Relaxed structures from a DFT study of the reaction H2O(g) → OH* + H* (dissociative adsorption; OH goes to the Si atom and H to the C atom) at an atom of a step's edge and a top atom bonded to it (bare C and bare Si) on otherwise H-covered 4H-SiC(0001) with bilayer steps

They can include metastable forms and reference structures, such as a clean host or a free molecule. Learned potentials proposed many of the starting structures, and made any amorphous part.

A slab (C80H64OSi80), relaxed in r2SCAN+rVV10 with the first 96 atoms held:
225
Lattice="12.2996 0 0 0 21.3035 0 0 0 22.5" pbc="T T F"
H 0 1.775 6
H 3.075 1.775 6
H 6.15 1.775 6
H 9.225 1.775 6
H 1.537 4.438 6
H 4.612 4.438 6
H 7.687 4.438 6
H 10.762 4.438 6
H 0 7.101 6
H 3.075 7.101 6
H 6.15 7.101 6
H 9.225 7.101 6
H 1.537 9.764 6
H 4.612 9.764 6
H 7.687 9.764 6
H 10.762 9.764 6
H 0 12.427 6
H 3.075 12.427 6
H 6.15 12.427 6
H 9.225 12.427 6
H 1.537 15.09 6
H 4.612 15.09 6
H 7.687 15.09 6
H 10.762 15.09 6
H 0 17.753 6
H 3.075 17.753 6
H 6.15 17.753 6
H 9.225 17.753 6
H 1.537 20.416 6
H 4.612 20.416 6
H 7.687 20.416 6
H 10.762 20.416 6
C 0 1.775 7.08
C 3.075 1.775 7.08
C 6.15 1.775 7.08
C 9.225 1.775 7.08
C 1.537 4.438 7.08
C 4.612 4.438 7.08
C 7.687 4.438 7.08
C 10.762 4.438 7.08
C 0 7.101 7.08
C 3.075 7.101 7.08
C 6.15 7.101 7.08
C 9.225 7.101 7.08
C 1.537 9.764 7.08
C 4.612 9.764 7.08
C 7.687 9.764 7.08
C 10.762 9.764 7.08
C 0 12.427 7.08
C 3.075 12.427 7.08
C 6.15 12.427 7.08
C 9.225 12.427 7.08
C 1.537 15.09 7.08
C 4.612 15.09 7.08
C 7.687 15.09 7.08
C 10.762 15.09 7.08
C 0 17.753 7.08
C 3.075 17.753 7.08
C 6.15 17.753 7.08
C 9.225 17.753 7.08
C 1.537 20.416 7.08
C 4.612 20.416 7.08
C 7.687 20.416 7.08
C 10.762 20.416 7.08
Si 0 0 7.707
Si 3.075 0 7.707
Si 6.15 0 7.707
Si 9.225 0 7.707
Si 1.537 2.663 7.707
Si 4.612 2.663 7.707
Si 7.687 2.663 7.707
Si 10.762 2.663 7.707
Si 0 5.326 7.707
Si 3.075 5.326 7.707
Si 6.15 5.326 7.707
Si 9.225 5.326 7.707
Si 1.537 7.989 7.707
Si 4.612 7.989 7.707
Si 7.687 7.989 7.707
Si 10.762 7.989 7.707
Si 0 10.652 7.707
Si 3.075 10.652 7.707
Si 6.15 10.652 7.707
Si 9.225 10.652 7.707
Si 1.537 13.315 7.707
Si 4.612 13.315 7.707
Si 7.687 13.315 7.707
Si 10.762 13.315 7.707
Si 0 15.978 7.707
Si 3.075 15.978 7.707
Si 6.15 15.978 7.707
Si 9.225 15.978 7.707
Si 1.537 18.641 7.707
Si 4.612 18.641 7.707
Si 7.687 18.641 7.707
Si 10.762 18.641 7.707
C 0 0.007 9.547
C 3.075 0.007 9.547
C 6.15 0.008 9.547
C 9.225 0.007 9.547
C 1.537 2.65 9.579
C 4.613 2.65 9.579
C 7.688 2.651 9.581
C 10.762 2.65 9.579
C 0 5.298 9.602
C 3.074 5.297 9.601
C 6.151 5.295 9.603
C 9.225 5.297 9.603
C 1.537 7.97 9.604
C 4.61 7.971 9.586
C 7.688 7.969 9.603
C 10.762 7.969 9.604
C 0 10.644 9.612
C 3.072 10.647 9.605
C 6.153 10.647 9.606
C 9.227 10.644 9.612
C 1.537 13.322 9.593
C 4.613 13.319 9.598
C 7.688 13.322 9.592
C 10.762 13.321 9.595
C 0 15.996 9.6
C 3.075 15.995 9.6
C 6.15 15.995 9.6
C 9.225 15.996 9.6
C 1.538 18.677 9.65
C 10.762 18.678 9.65
C 4.613 18.677 9.65
C 7.687 18.678 9.65
Si 0 1.756 10.172
Si 3.074 1.757 10.172
Si 6.15 1.757 10.172
Si 9.226 1.757 10.172
Si 1.538 4.402 10.23
Si 4.61 4.401 10.227
Si 7.688 4.402 10.23
Si 10.764 4.401 10.229
Si 0.003 7.069 10.234
Si 3.08 7.072 10.229
Si 6.14 7.071 10.212
Si 9.226 7.068 10.229
Si 1.544 9.749 10.246
Si 10.765 9.746 10.246
Si 7.684 9.751 10.23
Si 0.002 12.431 10.206
Si 3.075 12.426 10.218
Si 6.15 12.427 10.218
Si 9.223 12.433 10.205
Si 1.538 15.098 10.213
Si 4.612 15.097 10.215
Si 7.687 15.099 10.212
Si 10.762 15.101 10.213
Si 0 17.771 10.244
Si 3.075 17.77 10.244
Si 6.15 17.77 10.244
Si 9.225 17.771 10.244
Si 4.608 9.763 10.285
Si 1.538 20.496 10.256
Si 4.612 20.496 10.256
Si 7.687 20.496 10.256
Si 10.762 20.496 10.256
H -0.001 12.465 11.698
H 3.055 12.477 11.705
H 6.173 12.477 11.704
H 9.224 12.463 11.698
H 1.536 15.094 11.703
H 4.613 15.099 11.705
H 7.689 15.094 11.703
H 10.762 15.094 11.704
H 0 17.737 11.736
H 3.075 17.737 11.736
H 6.15 17.737 11.736
H 9.225 17.738 11.736
C -0.001 1.587 12.048
C 3.075 1.589 12.049
C 6.15 1.59 12.05
C 9.225 1.588 12.049
C 1.535 4.293 12.119
C 4.613 4.297 12.119
C 7.689 4.296 12.125
C 10.763 4.294 12.118
C 0 6.994 12.123
C 3.066 6.994 12.122
C 6.158 6.997 12.121
C 9.227 6.993 12.122
C 1.544 9.639 12.13
C 7.681 9.633 12.13
C 10.762 9.635 12.127
C 4.61 9.663 12.099
Si 1.538 0.519 12.346
Si 4.612 0.52 12.346
Si 7.688 0.52 12.347
Si 10.763 0.518 12.346
H 1.551 10.658 12.539
H 7.653 10.655 12.531
H 10.762 10.651 12.545
Si 6.08 8.818 12.552
Si 0.001 3.362 12.719
Si 3.072 3.364 12.718
Si 6.149 3.364 12.72
Si 9.229 3.362 12.721
Si 1.539 6.089 12.732
Si 4.602 6.093 12.707
Si 7.691 6.09 12.716
Si 10.767 6.086 12.733
Si 3.132 8.814 12.7
Si 9.225 8.767 12.748
Si 0.01 8.771 12.754
H 1.538 21.205 13.699
H 4.613 21.207 13.7
H 7.687 21.206 13.7
H 10.762 21.204 13.699
H 12.298 3.349 14.21
H 3.077 3.353 14.21
H 6.147 3.355 14.212
H 9.229 3.351 14.212
H 1.536 6.091 14.226
H 4.63 6.112 14.211
H 7.665 6.132 14.221
H 10.758 6.094 14.226
H 3.162 8.754 14.221
H 9.212 8.759 14.243
H 12.298 8.767 14.246
O 5.958 8.748 14.443
H 5.015 8.914 14.659
H 6.201 7.882 14.816

A slab (C80H64OSi80), relaxed in r2SCAN+rVV10 with the first 96 atoms held:
225
Lattice="12.2996 0 0 0 21.3035 0 0 0 22.5" pbc="T T F"
H 0 1.775 6
H 3.075 1.775 6
H 6.15 1.775 6
H 9.225 1.775 6
H 1.537 4.438 6
H 4.612 4.438 6
H 7.687 4.438 6
H 10.762 4.438 6
H 0 7.101 6
H 3.075 7.101 6
H 6.15 7.101 6
H 9.225 7.101 6
H 1.537 9.764 6
H 4.612 9.764 6
H 7.687 9.764 6
H 10.762 9.764 6
H 0 12.427 6
H 3.075 12.427 6
H 6.15 12.427 6
H 9.225 12.427 6
H 1.537 15.09 6
H 4.612 15.09 6
H 7.687 15.09 6
H 10.762 15.09 6
H 0 17.753 6
H 3.075 17.753 6
H 6.15 17.753 6
H 9.225 17.753 6
H 1.537 20.416 6
H 4.612 20.416 6
H 7.687 20.416 6
H 10.762 20.416 6
C 0 1.775 7.08
C 3.075 1.775 7.08
C 6.15 1.775 7.08
C 9.225 1.775 7.08
C 1.537 4.438 7.08
C 4.612 4.438 7.08
C 7.687 4.438 7.08
C 10.762 4.438 7.08
C 0 7.101 7.08
C 3.075 7.101 7.08
C 6.15 7.101 7.08
C 9.225 7.101 7.08
C 1.537 9.764 7.08
C 4.612 9.764 7.08
C 7.687 9.764 7.08
C 10.762 9.764 7.08
C 0 12.427 7.08
C 3.075 12.427 7.08
C 6.15 12.427 7.08
C 9.225 12.427 7.08
C 1.537 15.09 7.08
C 4.612 15.09 7.08
C 7.687 15.09 7.08
C 10.762 15.09 7.08
C 0 17.753 7.08
C 3.075 17.753 7.08
C 6.15 17.753 7.08
C 9.225 17.753 7.08
C 1.537 20.416 7.08
C 4.612 20.416 7.08
C 7.687 20.416 7.08
C 10.762 20.416 7.08
Si 0 0 7.707
Si 3.075 0 7.707
Si 6.15 0 7.707
Si 9.225 0 7.707
Si 1.537 2.663 7.707
Si 4.612 2.663 7.707
Si 7.687 2.663 7.707
Si 10.762 2.663 7.707
Si 0 5.326 7.707
Si 3.075 5.326 7.707
Si 6.15 5.326 7.707
Si 9.225 5.326 7.707
Si 1.537 7.989 7.707
Si 4.612 7.989 7.707
Si 7.687 7.989 7.707
Si 10.762 7.989 7.707
Si 0 10.652 7.707
Si 3.075 10.652 7.707
Si 6.15 10.652 7.707
Si 9.225 10.652 7.707
Si 1.537 13.315 7.707
Si 4.612 13.315 7.707
Si 7.687 13.315 7.707
Si 10.762 13.315 7.707
Si 0 15.978 7.707
Si 3.075 15.978 7.707
Si 6.15 15.978 7.707
Si 9.225 15.978 7.707
Si 1.537 18.641 7.707
Si 4.612 18.641 7.707
Si 7.687 18.641 7.707
Si 10.762 18.641 7.707
C 0 0.007 9.547
C 3.075 0.007 9.547
C 6.15 0.008 9.547
C 9.225 0.008 9.547
C 1.537 2.65 9.579
C 4.613 2.649 9.579
C 7.688 2.651 9.582
C 10.762 2.65 9.579
C 0 5.298 9.602
C 3.074 5.297 9.601
C 6.15 5.295 9.603
C 9.225 5.297 9.603
C 1.537 7.969 9.602
C 4.609 7.973 9.589
C 7.687 7.968 9.601
C 10.763 7.969 9.604
C 0 10.645 9.609
C 3.074 10.646 9.608
C 6.151 10.647 9.608
C 9.228 10.645 9.609
C 1.537 13.322 9.593
C 4.613 13.319 9.598
C 7.688 13.322 9.592
C 10.762 13.321 9.595
C 0 15.996 9.6
C 3.075 15.995 9.6
C 6.15 15.995 9.6
C 9.225 15.996 9.6
C 1.538 18.677 9.65
C 10.762 18.678 9.65
C 4.613 18.677 9.65
C 7.687 18.678 9.65
Si 0.001 1.757 10.172
Si 3.074 1.757 10.171
Si 6.149 1.757 10.172
Si 9.226 1.757 10.172
Si 1.539 4.402 10.23
Si 4.608 4.401 10.227
Si 7.688 4.402 10.23
Si 10.765 4.401 10.229
Si 0.005 7.069 10.233
Si 3.079 7.073 10.235
Si 6.137 7.07 10.212
Si 9.226 7.068 10.225
Si 1.544 9.748 10.246
Si 10.766 9.747 10.242
Si 7.685 9.751 10.221
Si 0.003 12.43 10.205
Si 3.075 12.425 10.219
Si 6.15 12.427 10.217
Si 9.223 12.433 10.203
Si 1.538 15.098 10.212
Si 4.612 15.097 10.215
Si 7.687 15.099 10.212
Si 10.762 15.101 10.213
Si 0 17.771 10.244
Si 3.075 17.77 10.244
Si 6.15 17.77 10.244
Si 9.225 17.771 10.244
Si 4.609 9.762 10.302
Si 1.538 20.496 10.256
Si 4.612 20.496 10.256
Si 7.687 20.496 10.256
Si 10.762 20.496 10.256
H 3.057 12.479 11.706
H 6.174 12.479 11.704
H 9.223 12.461 11.697
H 12.297 12.464 11.697
H 1.536 15.094 11.703
H 4.613 15.1 11.705
H 7.689 15.093 11.703
H 10.762 15.094 11.704
H 0 17.737 11.736
H 3.075 17.737 11.736
H 6.15 17.737 11.736
H 9.225 17.737 11.736
C -0.001 1.587 12.048
C 3.075 1.589 12.048
C 6.15 1.59 12.05
C 9.225 1.588 12.049
C 1.535 4.293 12.118
C 4.612 4.295 12.116
C 7.69 4.296 12.13
C 10.763 4.295 12.119
C 0 6.994 12.122
C 3.067 6.995 12.122
C 6.157 6.991 12.123
C 9.228 6.994 12.119
C 1.543 9.639 12.118
C 7.682 9.633 12.113
C 10.763 9.637 12.124
C 4.612 9.659 12.125
Si 1.538 0.519 12.346
Si 4.612 0.52 12.346
Si 7.687 0.52 12.346
Si 10.763 0.518 12.346
Si 6.082 8.808 12.548
H 1.548 10.657 12.533
H 7.655 10.66 12.504
H 10.764 10.654 12.541
Si 0.002 3.363 12.719
Si 3.072 3.365 12.717
Si 6.145 3.364 12.72
Si 9.231 3.361 12.722
Si 1.542 6.09 12.732
Si 4.596 6.09 12.719
Si 7.692 6.09 12.708
Si 10.77 6.087 12.732
Si 0.015 8.774 12.75
Si 3.121 8.813 12.735
Si 9.225 8.77 12.73
H 1.538 21.204 13.699
H 4.613 21.206 13.699
H 7.687 21.206 13.7
H 10.761 21.203 13.699
H 9.232 3.349 14.213
H 12.298 3.349 14.21
H 3.077 3.353 14.208
H 6.144 3.354 14.212
H 1.532 6.087 14.225
H 4.625 6.087 14.215
H 10.754 6.097 14.225
H 7.673 6.159 14.221
H 3.067 8.758 14.229
H 9.193 8.767 14.232
H 12.297 8.773 14.242
O 6.158 8.621 14.439
H 6.734 7.888 14.729
H 6.351 9.414 14.958
